Relaxed structures: P21/c LaTaO4(100) on I-42d CuGaSe2(110)

2 cells of LaTaO4(100) on 2 of CuGaSe2(110), with [001] along [1-10]; the film is strained by +1.4% and −0.7% in the plane and −0.2% along its normal. The learned potential PET-MAD placed the film on the substrate, for up to three pairs of terminations. DFT then relaxed up to 6 Å on each side of the interface, with the rest of the substrate held and the rest of the film rigid, and the same atoms of each slab alone.

The strained slab of P21/c LaTaO4(100) alone (24 La, 96 O and 24 Ta atoms), relaxed in r2SCAN+rVV10:
144
Lattice="4.6083 6.4309 0 -8.9742 6.4309 0 0 0 33.6" pbc="T T F"
O -1.745 5.866 6.545
O 2.849 7.44 6.54
O -6.232 9.082 6.545
O -1.637 10.655 6.54
O -3.81 2.812 6.864
O 0.619 4.504 6.866
O -8.298 6.027 6.864
O -3.868 7.719 6.866
La -1.595 3.552 7.168
La -6.083 6.767 7.168
La 0.61 6.842 7.165
La -3.877 10.057 7.165
O 0.229 2.143 8.027
Ta 1.772 3.48 7.961
O 3.174 4.899 8.029
O -4.259 5.359 8.028
Ta -2.715 6.695 7.961
Ta 3.944 6.79 7.96
O -1.313 8.114 8.029
Ta -0.543 10.005 7.961
O -1.616 5.24 9.002
O 2.213 7.373 8.994
O -6.102 8.456 9.001
O -2.274 10.588 8.994
O -4.196 3.181 9.7
O 1.091 4.258 9.702
O -8.682 6.396 9.7
O -3.395 7.475 9.702
O -1.484 3.059 10.589
Ta -0.567 4.933 10.617
O -5.97 6.275 10.59
O 0.104 6.788 10.583
Ta -5.055 8.147 10.617
Ta 1.585 8.256 10.617
O -4.384 10.004 10.583
Ta -2.903 11.47 10.617
La 0.278 1.711 11.916
La 2.75 4.803 11.914
La -4.209 4.927 11.916
O -1.868 5.536 11.902
O 2.576 7.202 11.883
La -1.737 8.019 11.914
O -6.355 8.752 11.902
O -1.911 10.417 11.883
O 0.419 4.231 12.202
O -4.068 7.447 12.202
O 0.61 8.967 12.204
O -3.877 12.182 12.204
O -0.775 2.295 13.944
O -5.263 5.51 13.944
O -0.842 7.211 13.948
O -5.329 10.426 13.948
La -0.633 4.815 14.231
La -5.12 8.03 14.231
La 1.494 8.158 14.238
La -2.993 11.373 14.238
O -2.974 4.21 14.259
O 1.682 5.758 14.252
O -7.461 7.425 14.259
O -2.805 8.973 14.252
Ta 0.255 1.633 15.541
O 1.131 3.46 15.525
Ta -4.232 4.849 15.541
Ta 2.679 4.759 15.536
O 4.127 6.174 15.539
O -3.356 6.676 15.525
Ta -1.808 7.974 15.536
O -0.36 9.389 15.539
O -1.489 2.239 16.402
O -5.976 5.454 16.402
O -0.684 6.515 16.411
O -5.171 9.731 16.411
O -3.273 4.48 17.195
O 2.012 5.541 17.191
O -7.76 7.695 17.195
O -2.475 8.756 17.191
Ta -2.148 3.017 18.063
O -0.598 4.315 18.073
Ta 0.275 6.141 18.062
Ta -6.635 6.232 18.063
O -5.085 7.53 18.073
O 1.015 8.028 18.07
Ta -4.212 9.357 18.062
O -3.472 11.244 18.07
O -1.141 2.015 19.335
O -5.628 5.231 19.335
La 1.17 2.956 19.368
La 3.641 6.048 19.366
La -3.317 6.171 19.368
O -0.976 6.78 19.354
La -0.846 9.263 19.366
O -5.463 9.996 19.354
O -3.106 3.78 19.656
O 1.311 5.476 19.654
O -7.593 6.996 19.656
O -3.176 8.691 19.654
O 0.116 3.539 21.396
O -4.371 6.755 21.396
O 0.05 8.455 21.401
O -4.437 11.671 21.401
La -2.223 2.971 21.691
O -2.082 5.454 21.711
La 0.258 6.059 21.684
La -6.71 6.187 21.691
O 2.573 7.002 21.704
O -6.569 8.669 21.711
La -4.229 9.274 21.684
O -1.914 10.217 21.704
O 0.422 0.993 23.001
Ta 1.091 2.824 22.988
O -4.065 4.208 23.001
O 2.022 4.715 22.992
Ta 3.541 5.936 22.984
Ta -3.396 6.039 22.988
O -2.465 7.93 22.992
Ta -0.947 9.151 22.984
O -0.551 3.522 23.902
O -5.038 6.737 23.902
O 0.238 7.823 23.906
O -4.249 11.039 23.906
O -2.339 5.753 24.604
O 2.922 6.84 24.6
O -6.827 8.968 24.604
O -1.565 10.055 24.6
O -2.642 2.877 25.576
Ta -1.252 4.272 25.642
O 0.303 5.633 25.574
O -7.129 6.092 25.576
Ta 1.176 7.398 25.642
Ta -5.739 7.487 25.642
O -4.184 8.848 25.574
Ta -3.311 10.613 25.642
La -0.098 0.923 26.428
La -4.585 4.138 26.428
La 2.122 4.2 26.438
La -2.365 7.415 26.438
O -0.082 3.267 26.734
O -4.569 6.483 26.734
O -0.151 8.181 26.737
O -4.638 11.397 26.737
O -2.201 5.12 27.062
O 2.286 6.772 27.062
O -6.688 8.335 27.062
O -2.201 9.988 27.062
